Relaxed structures: Pm-3m LaMg(100) on I-42d AgAlSe2(101)

9 cells of LaMg(100) on 4 of AgAlSe2(101), with [001] along [010]; the film is strained by +4.4% and +0.5% in the plane and −4.2% along its normal. The learned potential PET-MAD placed the film on the substrate, for up to three pairs of terminations. DFT then relaxed up to 6 Å on each side of the interface, with the rest of the substrate held and the rest of the film rigid, and the same atoms of each slab alone.

The interface (32 Ag, 32 Al, 27 La, 27 Mg and 64 Se atoms), relaxed in r2SCAN+rVV10:
182
Lattice="-11.9522 0 0 0 -12.4091 0 0 0 44.8" pbc="T T F"
Se -10.371 -11.88 7.058
Se -4.395 -11.88 7.058
Se -7.383 -5.676 7.058
Se -1.407 -5.676 7.058
Se -10.295 -8.042 7.882
Se -4.319 -8.042 7.882
Se -7.307 -1.838 7.882
Se -1.331 -1.838 7.882
Al -9.337 -10.155 8.167
Al -3.361 -10.155 8.167
Al -6.349 -3.951 8.167
Al -0.373 -3.951 8.167
Al -8.936 -6.265 8.719
Al -2.96 -6.265 8.719
Al -11.924 -0.061 8.719
Al -5.948 -0.061 8.719
Se -7.326 -10.524 9.306
Se -1.349 -10.524 9.306
Se -10.314 -4.319 9.306
Se -4.338 -4.319 9.306
Ag -11.779 -8.43 10.011
Ag -5.803 -8.43 10.011
Ag -8.791 -2.226 10.011
Ag -2.815 -2.226 10.011
Se -7.697 -6.718 10.738
Se -1.721 -6.718 10.738
Se -10.685 -0.514 10.738
Se -4.709 -0.514 10.738
Ag -8.952 -11.005 11.325
Ag -2.976 -11.005 11.325
Ag -11.941 -4.8 11.325
Ag -5.964 -4.8 11.325
Se -10.458 -9.001 12.228
Se -4.482 -9.001 12.228
Se -7.47 -2.797 12.228
Se -1.494 -2.797 12.228
Al -8.964 -7.195 12.692
Al -2.988 -7.195 12.692
Al -5.976 -0.991 12.692
Al 0 -0.991 12.692
Se -7.252 -11.489 13.347
Se -1.276 -11.489 13.347
Se -10.24 -5.284 13.347
Se -4.264 -5.284 13.347
Al -5.976 -9.578 14.001
Al 0 -9.578 14.001
Al -8.964 -3.373 14.001
Al -2.988 -3.373 14.001
Se -7.47 -7.772 14.465
Se -1.494 -7.772 14.465
Se -10.458 -1.567 14.465
Se -4.482 -1.567 14.465
Ag -8.964 -11.961 15.31
Ag -2.988 -11.961 15.31
Ag -5.976 -5.756 15.31
Ag 0 -5.756 15.31
Se -10.676 -10.05 15.965
Se -4.7 -10.05 15.965
Se -7.688 -3.845 15.965
Se -1.712 -3.845 15.965
Ag -8.964 -8.139 16.62
Ag -2.988 -8.139 16.62
Ag -5.976 -1.934 16.62
Ag 0 -1.934 16.62
Se -7.47 -12.328 17.465
Se -1.494 -12.328 17.465
Se -10.458 -6.123 17.465
Se -4.482 -6.123 17.465
Al -5.976 -10.522 17.929
Al 0 -10.522 17.929
Al -8.964 -4.317 17.929
Al -2.988 -4.317 17.929
Se -7.252 -8.611 18.584
Se -1.276 -8.611 18.584
Se -10.24 -2.406 18.584
Se -4.264 -2.406 18.584
Al -5.976 -6.7 19.239
Al 0 -6.7 19.239
Al -8.964 -0.495 19.239
Al -2.988 -0.495 19.239
Se -10.458 -11.098 19.702
Se -4.482 -11.098 19.702
Se -7.47 -4.894 19.702
Se -1.494 -4.894 19.702
Ag -8.964 -9.083 20.548
Ag -2.988 -9.083 20.548
Ag -5.976 -2.878 20.548
Ag 0 -2.878 20.548
Se -10.676 -7.172 21.203
Se -4.7 -7.172 21.203
Se -7.688 -0.967 21.203
Se -1.712 -0.967 21.203
Ag -5.847 -11.605 21.93
Ag -8.722 -5.513 21.931
Ag -2.985 -5.231 21.912
Ag -11.741 -11.627 21.996
Se -10.314 -3.404 22.385
Se -7.363 -9.522 22.59
Se -1.404 -9.587 22.706
Se -4.576 -3.294 22.815
Al -9.013 -1.538 23.097
Al -2.994 -1.539 23.125
Al -11.908 -7.731 23.182
Al -5.957 -7.662 23.186
Se -4.175 -12.011 23.938
Se -1.303 -5.867 23.906
Se -7.317 -5.942 24.05
Al -11.948 -3.871 24.014
Se -10.142 -12.043 24.086
Al -8.723 -10.093 24.438
Al -2.958 -9.992 24.471
Se -1.181 -1.885 24.66
Se -4.282 -8.058 24.865
Se -7.668 -2.321 24.878
Se -10.373 -8.351 25.008
Al -5.92 -4.101 24.951
Ag -6.29 -0.196 25.316
Ag -3.34 -4.067 25.377
Se -10.542 -4.143 25.87
Se -7.113 -10.293 26.311
Ag -10.57 -10.561 26.849
Se -2.293 -10.359 26.779
Ag -2.5 -6.192 26.893
Ag -6.422 -6.064 26.852
Ag -10.473 -1.563 26.851
Ag -10.413 -6.408 27.085
Ag -2.544 -2.019 27.059
La -8.368 -3.862 27.809
Se -6.25 -1.83 27.763
La -4.534 -8.384 27.958
La -4.39 -12.163 28.21
La -8.442 -8.363 28.194
La -0.482 -8.354 28.209
La -0.507 -4.082 28.153
La -8.371 -12.257 28.328
La -4.496 -4.123 28.341
La -0.573 -12.347 28.399
Mg -2.477 -6.286 30.038
Mg -6.56 -6.188 29.994
Mg -10.371 -6.14 29.975
Mg -10.378 -2.051 30.098
Mg -10.473 -10.283 30.243
Mg -2.559 -2.006 30.156
Mg -6.413 -10.284 30.381
Mg -2.496 -10.193 30.43
Mg -6.444 -1.979 30.372
La -4.502 -8.115 32.039
La -8.461 -4.132 32.01
La -0.523 -4.104 31.975
La -0.474 -12.398 32.097
La -8.511 -12.344 32.148
La -8.478 -8.198 32.086
La -0.447 -8.157 32.09
La -4.441 -4.168 32.095
La -4.428 -12.365 32.157
Mg -10.45 -10.287 33.997
Mg -6.465 -10.287 33.997
Mg -2.481 -10.287 33.997
Mg -10.45 -6.151 33.997
Mg -6.465 -6.151 33.997
Mg -2.481 -6.151 33.997
Mg -10.45 -2.014 33.997
Mg -6.465 -2.014 33.997
Mg -2.481 -2.014 33.997
La -8.46 -12.357 35.895
La -4.476 -12.357 35.895
La -0.492 -12.357 35.895
La -8.46 -8.22 35.895
La -4.476 -8.22 35.895
La -0.492 -8.22 35.895
La -8.46 -4.084 35.895
La -4.476 -4.084 35.895
La -0.492 -4.084 35.895
Mg -10.45 -10.293 37.783
Mg -6.466 -10.293 37.783
Mg -2.482 -10.293 37.783
Mg -10.45 -6.157 37.783
Mg -6.466 -6.157 37.783
Mg -2.482 -6.157 37.783
Mg -10.45 -2.02 37.783
Mg -6.466 -2.02 37.783
Mg -2.482 -2.02 37.783

The strained slab of Pm-3m LaMg(100) alone (27 La and 27 Mg atoms), relaxed in r2SCAN+rVV10:
54
Lattice="-11.9522 0 0 0 -12.4091 0 0 0 22.4" pbc="T T F"
La -8.458 -12.274 6.433
La -4.474 -12.274 6.433
La -0.489 -12.274 6.433
La -8.458 -8.138 6.433
La -4.474 -8.138 6.433
La -0.489 -8.138 6.433
La -8.458 -4.002 6.433
La -4.474 -4.002 6.433
La -0.489 -4.002 6.433
Mg -10.45 -10.206 8.241
Mg -6.466 -10.206 8.241
Mg -2.482 -10.206 8.241
Mg -10.45 -6.07 8.241
Mg -6.466 -6.07 8.241
Mg -2.482 -6.07 8.241
Mg -10.45 -1.933 8.241
Mg -6.466 -1.933 8.241
Mg -2.482 -1.933 8.241
La -8.457 -12.274 10.107
La -4.473 -12.274 10.107
La -0.489 -12.274 10.107
La -8.457 -8.138 10.107
La -4.473 -8.138 10.107
La -0.489 -8.138 10.107
La -8.457 -4.002 10.107
La -4.473 -4.002 10.107
La -0.489 -4.002 10.107
Mg -10.449 -10.206 12.024
Mg -6.465 -10.206 12.024
Mg -2.481 -10.206 12.024
Mg -10.449 -6.069 12.024
Mg -6.465 -6.069 12.024
Mg -2.481 -6.069 12.024
Mg -10.449 -1.933 12.024
Mg -6.465 -1.933 12.024
Mg -2.481 -1.933 12.024
La -8.459 -12.275 13.922
La -4.475 -12.275 13.922
La -0.491 -12.275 13.922
La -8.459 -8.139 13.922
La -4.475 -8.139 13.922
La -0.491 -8.139 13.922
La -8.459 -4.003 13.922
La -4.475 -4.003 13.922
La -0.491 -4.003 13.922
Mg -10.449 -10.212 15.81
Mg -6.465 -10.212 15.81
Mg -2.481 -10.212 15.81
Mg -10.449 -6.075 15.81
Mg -6.465 -6.075 15.81
Mg -2.481 -6.075 15.81
Mg -10.449 -1.939 15.81
Mg -6.465 -1.939 15.81
Mg -2.481 -1.939 15.81

The interface (32 Ag, 32 Al, 27 La, 27 Mg and 64 Se atoms), relaxed in r2SCAN+rVV10:
182
Lattice="-11.9522 0 0 0 -12.4091 0 0 0 44.8" pbc="T T F"
Se -8.084 -9.492 6.973
Se -2.108 -9.492 6.973
Se -11.072 -3.287 6.973
Se -5.096 -3.287 6.973
Ag -6.217 -10.971 7.569
Ag -0.241 -10.971 7.569
Ag -9.205 -4.767 7.569
Ag -3.229 -4.767 7.569
Ag -6.31 -8.212 8.346
Ag -0.334 -8.212 8.346
Ag -9.298 -2.007 8.346
Ag -3.322 -2.007 8.346
Se -10.321 -11.982 8.834
Se -4.345 -11.982 8.834
Se -7.333 -5.778 8.834
Se -1.357 -5.778 8.834
Al -8.883 -10.029 9.117
Al -2.907 -10.029 9.117
Al -11.871 -3.825 9.117
Al -5.895 -3.825 9.117
Se -10.216 -8.164 9.896
Se -4.24 -8.164 9.896
Se -7.228 -1.959 9.896
Se -1.252 -1.959 9.896
Al -8.963 -6.222 10.541
Al -2.987 -6.222 10.541
Al -5.976 -0.018 10.541
Al 0.001 -0.018 10.541
Se -7.478 -10.632 10.996
Se -1.502 -10.632 10.996
Se -10.466 -4.427 10.996
Se -4.49 -4.427 10.996
Ag -5.976 -8.634 11.841
Ag 0 -8.634 11.841
Ag -8.964 -2.43 11.841
Ag -2.988 -2.43 11.841
Se -7.688 -6.723 12.496
Se -1.712 -6.723 12.496
Se -10.676 -0.519 12.496
Se -4.7 -0.519 12.496
Ag -8.964 -11.017 13.151
Ag -2.988 -11.017 13.151
Ag -5.976 -4.812 13.151
Ag 0 -4.812 13.151
Se -10.458 -9.001 13.996
Se -4.482 -9.001 13.996
Se -7.47 -2.797 13.996
Se -1.494 -2.797 13.996
Al -8.964 -7.195 14.46
Al -2.988 -7.195 14.46
Al -5.976 -0.991 14.46
Al 0 -0.991 14.46
Se -7.252 -11.489 15.115
Se -1.276 -11.489 15.115
Se -10.24 -5.284 15.115
Se -4.264 -5.284 15.115
Al -5.976 -9.578 15.769
Al 0 -9.578 15.769
Al -8.964 -3.373 15.769
Al -2.988 -3.373 15.769
Se -7.47 -7.772 16.233
Se -1.494 -7.772 16.233
Se -10.458 -1.567 16.233
Se -4.482 -1.567 16.233
Ag -8.964 -11.961 17.079
Ag -2.988 -11.961 17.079
Ag -5.976 -5.756 17.079
Ag 0 -5.756 17.079
Se -10.676 -10.05 17.733
Se -4.7 -10.05 17.733
Se -7.688 -3.845 17.733
Se -1.712 -3.845 17.733
Ag -8.964 -8.139 18.388
Ag -2.988 -8.139 18.388
Ag -5.976 -1.934 18.388
Ag 0 -1.934 18.388
Se -7.47 -12.328 19.234
Se -1.494 -12.328 19.234
Se -10.458 -6.123 19.234
Se -4.482 -6.123 19.234
Al -5.976 -10.522 19.698
Al 0 -10.522 19.698
Al -8.964 -4.317 19.698
Al -2.988 -4.317 19.698
Se -7.252 -8.611 20.352
Se -1.276 -8.611 20.352
Se -10.24 -2.406 20.352
Se -4.264 -2.406 20.352
Al -5.976 -6.7 21.007
Al 0 -6.7 21.007
Al -8.964 -0.495 21.007
Al -2.988 -0.495 21.007
Se -10.458 -11.098 21.471
Se -4.482 -11.098 21.471
Se -7.47 -4.894 21.471
Se -1.494 -4.894 21.471
Ag -3.029 -9.063 22.303
Ag -9.018 -9.045 22.299
Ag -11.94 -2.878 22.33
Ag -5.705 -3.082 22.527
Se -4.643 -7.082 22.928
Se -10.566 -6.993 22.888
Se -7.61 -1.078 22.951
Se -1.769 -1.038 22.963
Ag -3.23 -4.867 23.503
Ag -5.944 -11.567 23.647
Ag -0.041 -11.557 23.574
Ag -8.485 -5.369 23.912
Se -10.214 -3.362 24.299
Se -7.428 -9.499 24.385
Se -1.399 -9.445 24.36
Al -0.076 -7.488 24.665
Al -5.945 -7.687 24.804
Al -3.068 -1.632 24.91
Al -8.935 -1.413 24.926
Se -4.697 -3.3 24.97
Se -10.197 -11.855 25.522
Se -1.475 -5.723 25.473
Se -4.242 -12.071 25.66
Se -7.054 -5.98 26.021
Al -11.763 -3.963 26.048
Al -2.587 -10.419 26.328
Al -8.844 -9.896 26.347
Se -1.173 -1.938 26.347
Se -4.247 -8.467 26.412
Se -10.372 -7.775 26.365
Se -7.914 -2.029 27.078
La -9.339 -4.88 27.724
La -1.139 -8.193 27.898
Al -3.863 -6.526 27.852
La -5.64 -3.993 27.937
La -6.602 -8.292 28.308
La -5.769 -0.012 28.319
La -1.767 -4.257 28.379
La -9.825 -12.376 28.467
La -1.877 -0.112 28.591
La -9.6 -8.486 29.142
Mg -3.847 -10.204 30.201
Mg -7.795 -2.247 30.318
Mg -3.884 -2.187 30.255
Mg -11.629 -6.11 30.421
Mg -11.638 -2.258 30.362
Mg -11.838 -10.39 30.482
Mg -3.882 -6.215 30.492
Mg -7.744 -5.998 30.459
Mg -7.638 -10.596 30.554
La -1.736 -8.265 32.189
La -5.693 -0.129 32.249
La -1.844 -0.092 32.232
La -9.7 -8.29 32.328
La -5.83 -8.325 32.311
La -9.756 -4.151 32.334
La -5.769 -4.092 32.341
La -1.822 -4.13 32.325
La -9.748 -0.072 32.264
Mg -11.743 -10.376 34.193
Mg -7.759 -10.376 34.193
Mg -3.775 -10.376 34.193
Mg -11.743 -6.239 34.193
Mg -7.759 -6.239 34.193
Mg -3.775 -6.239 34.193
Mg -11.743 -2.103 34.193
Mg -7.759 -2.103 34.193
Mg -3.775 -2.103 34.193
La -9.753 -8.309 36.091
La -5.769 -8.309 36.091
La -1.785 -8.309 36.091
La -9.753 -4.173 36.091
La -5.769 -4.173 36.091
La -1.785 -4.173 36.091
La -9.753 -0.036 36.091
La -5.769 -0.036 36.091
La -1.785 -0.036 36.091
Mg -11.743 -10.382 37.979
Mg -7.759 -10.382 37.979
Mg -3.775 -10.382 37.979
Mg -11.743 -6.246 37.979
Mg -7.759 -6.246 37.979
Mg -3.775 -6.246 37.979
Mg -11.743 -2.109 37.979
Mg -7.759 -2.109 37.979
Mg -3.775 -2.109 37.979

The interface (32 Ag, 32 Al, 27 La, 27 Mg and 64 Se atoms), relaxed in r2SCAN+rVV10:
182
Lattice="-11.9522 0 0 0 -12.4091 0 0 0 43.2" pbc="T T F"
Se -10.371 -11.88 6.634
Se -4.395 -11.88 6.634
Se -7.383 -5.676 6.634
Se -1.407 -5.676 6.634
Se -10.295 -8.042 7.458
Se -4.319 -8.042 7.458
Se -7.307 -1.838 7.458
Se -1.331 -1.838 7.458
Al -9.337 -10.155 7.742
Al -3.361 -10.155 7.742
Al -6.349 -3.951 7.742
Al -0.373 -3.951 7.742
Al -8.936 -6.265 8.294
Al -2.96 -6.265 8.294
Al -11.924 -0.061 8.294
Al -5.948 -0.061 8.294
Se -7.326 -10.524 8.881
Se -1.349 -10.524 8.881
Se -10.314 -4.319 8.881
Se -4.338 -4.319 8.881
Ag -11.779 -8.43 9.586
Ag -5.803 -8.43 9.586
Ag -8.791 -2.226 9.586
Ag -2.815 -2.226 9.586
Se -7.697 -6.718 10.313
Se -1.721 -6.718 10.313
Se -10.685 -0.514 10.313
Se -4.709 -0.514 10.313
Ag -8.952 -11.005 10.9
Ag -2.976 -11.005 10.9
Ag -11.941 -4.8 10.9
Ag -5.964 -4.8 10.9
Se -10.458 -9.001 11.804
Se -4.482 -9.001 11.804
Se -7.47 -2.797 11.804
Se -1.494 -2.797 11.804
Al -8.964 -7.195 12.267
Al -2.988 -7.195 12.267
Al -5.976 -0.991 12.267
Al 0 -0.991 12.267
Se -7.252 -11.489 12.922
Se -1.276 -11.489 12.922
Se -10.24 -5.284 12.922
Se -4.264 -5.284 12.922
Al -5.976 -9.578 13.577
Al 0 -9.578 13.577
Al -8.964 -3.373 13.577
Al -2.988 -3.373 13.577
Se -7.47 -7.772 14.04
Se -1.494 -7.772 14.04
Se -10.458 -1.567 14.04
Se -4.482 -1.567 14.04
Ag -8.964 -11.961 14.886
Ag -2.988 -11.961 14.886
Ag -5.976 -5.756 14.886
Ag 0 -5.756 14.886
Se -10.676 -10.05 15.541
Se -4.7 -10.05 15.541
Se -7.688 -3.845 15.541
Se -1.712 -3.845 15.541
Ag -8.964 -8.139 16.195
Ag -2.988 -8.139 16.195
Ag -5.976 -1.934 16.195
Ag 0 -1.934 16.195
Se -7.47 -12.328 17.041
Se -1.494 -12.328 17.041
Se -10.458 -6.123 17.041
Se -4.482 -6.123 17.041
Al -5.976 -10.522 17.505
Al 0 -10.522 17.505
Al -8.964 -4.317 17.505
Al -2.988 -4.317 17.505
Se -7.252 -8.611 18.159
Se -1.276 -8.611 18.159
Se -10.24 -2.406 18.159
Se -4.264 -2.406 18.159
Al -5.976 -6.7 18.814
Al 0 -6.7 18.814
Al -8.964 -0.495 18.814
Al -2.988 -0.495 18.814
Se -10.458 -11.098 19.278
Se -4.482 -11.098 19.278
Se -7.47 -4.894 19.278
Se -1.494 -4.894 19.278
Ag -8.964 -9.083 20.123
Ag -2.988 -9.083 20.123
Ag -5.976 -2.878 20.123
Ag 0 -2.878 20.123
Se -10.676 -7.172 20.778
Se -4.7 -7.172 20.778
Se -7.688 -0.967 20.778
Se -1.712 -0.967 20.778
Ag -5.752 -11.672 21.539
Ag -11.743 -11.648 21.536
Ag -8.807 -5.394 21.52
Ag -2.814 -5.412 21.531
Se -7.318 -9.569 22.037
Se -1.391 -9.598 22.209
Se -4.467 -3.421 22.229
Se -10.407 -3.335 22.215
Al -11.878 -7.766 22.725
Al -6.007 -7.679 22.709
Al -8.96 -1.498 22.744
Al -3.048 -1.53 22.669
Se -1.158 -5.876 23.547
Se -4.228 -12.084 23.629
Se -7.337 -5.911 23.634
Se -10.225 -12.092 23.652
Al -8.747 -10.195 23.826
Al -2.917 -10.083 23.955
Al -11.826 -3.875 24.048
Al -6.049 -3.917 23.961
Se -10.205 -8.341 24.316
Se -4.334 -8.194 24.376
Se -1.593 -2.201 24.443
Se -7.295 -1.941 24.391
Se -7.09 -10.547 25.518
Ag -2.09 -7.044 25.846
Se -10.466 -3.918 26.027
Se -5.141 -4.163 26.191
Ag -1.05 -0.191 26.245
Se -2.06 -10.138 26.255
Ag -9.48 -6.563 26.335
Ag -5.343 -0.167 26.399
Ag -10.24 -0.273 26.525
Ag -11.649 -8.27 26.606
Ag -7.112 -8.097 26.711
Mg -4.686 -9.688 26.819
Mg -3.386 -2.01 26.754
Ag -2.448 -4.56 26.87
Mg -7.943 -1.841 26.985
Mg -4.528 -6.566 27.143
Mg -0.079 -5.703 27.457
Mg -0.258 -2.384 27.488
Mg -8.531 -10.578 27.577
Mg -7.44 -5.662 27.712
Mg -11.648 -10.612 27.799
La -2.049 -8.123 28.978
La -2.349 -12.274 29.174
La -5.629 -3.59 29.224
La -9.891 -7.929 29.305
La -9.82 -3.94 29.319
La -5.932 -12.341 29.481
La -6.009 -8.169 29.634
La -9.965 -0.242 29.576
La -2.094 -3.959 29.785
Mg -0.058 -10.242 31.098
Mg -8.11 -10.281 31.228
Mg -0.011 -6.088 31.224
Mg -7.828 -5.876 31.241
Mg -3.911 -10.182 31.339
Mg -4.037 -6.122 31.329
Mg -7.857 -2.006 31.439
Mg -0.115 -1.917 31.355
Mg -3.971 -1.81 31.503
La -9.957 -12.257 33.238
La -5.973 -12.257 33.238
La -1.989 -12.257 33.238
La -9.957 -8.121 33.238
La -5.973 -8.121 33.238
La -1.989 -8.121 33.238
La -9.957 -3.984 33.238
La -5.973 -3.984 33.238
La -1.989 -3.984 33.238
Mg -11.945 -10.19 35.064
Mg -7.961 -10.19 35.064
Mg -3.977 -10.19 35.064
Mg -11.945 -6.054 35.064
Mg -7.961 -6.054 35.064
Mg -3.977 -6.054 35.064
Mg -11.945 -1.918 35.064
Mg -7.961 -1.918 35.064
Mg -3.977 -1.918 35.064
La -9.955 -12.26 36.814
La -5.971 -12.26 36.814
La -1.987 -12.26 36.814
La -9.955 -8.123 36.814
La -5.971 -8.123 36.814
La -1.987 -8.123 36.814
La -9.955 -3.987 36.814
La -5.971 -3.987 36.814
La -1.987 -3.987 36.814

The strained slab of Pm-3m LaMg(100) alone (27 La and 27 Mg atoms), relaxed in r2SCAN+rVV10:
54
Lattice="-11.9522 0 0 0 -12.4091 0 0 0 22.4" pbc="T T F"
Mg -11.944 -10.158 6.422
Mg -7.96 -10.158 6.422
Mg -3.976 -10.158 6.422
Mg -11.944 -6.021 6.422
Mg -7.96 -6.021 6.422
Mg -3.976 -6.021 6.422
Mg -11.944 -1.885 6.422
Mg -7.96 -1.885 6.422
Mg -3.976 -1.885 6.422
La -9.952 -12.226 8.406
La -5.968 -12.226 8.406
La -1.984 -12.226 8.406
La -9.952 -8.089 8.406
La -5.968 -8.089 8.406
La -1.984 -8.089 8.406
La -9.952 -3.953 8.406
La -5.968 -3.953 8.406
La -1.984 -3.953 8.406
Mg -11.944 -10.158 10.332
Mg -7.96 -10.158 10.332
Mg -3.976 -10.158 10.332
Mg -11.944 -6.021 10.332
Mg -7.96 -6.021 10.332
Mg -3.976 -6.021 10.332
Mg -11.944 -1.885 10.332
Mg -7.96 -1.885 10.332
Mg -3.976 -1.885 10.332
La -9.953 -12.225 12.237
La -5.969 -12.225 12.237
La -1.985 -12.225 12.237
La -9.953 -8.089 12.237
La -5.969 -8.089 12.237
La -1.985 -8.089 12.237
La -9.953 -3.953 12.237
La -5.969 -3.953 12.237
La -1.985 -3.953 12.237
Mg -11.942 -10.159 14.063
Mg -7.958 -10.159 14.063
Mg -3.974 -10.159 14.063
Mg -11.942 -6.022 14.063
Mg -7.958 -6.022 14.063
Mg -3.974 -6.022 14.063
Mg -11.942 -1.886 14.063
Mg -7.958 -1.886 14.063
Mg -3.974 -1.886 14.063
La -9.951 -12.228 15.813
La -5.967 -12.228 15.813
La -1.983 -12.228 15.813
La -9.951 -8.092 15.813
La -5.967 -8.092 15.813
La -1.983 -8.092 15.813
La -9.951 -3.955 15.813
La -5.967 -3.955 15.813
La -1.983 -3.955 15.813
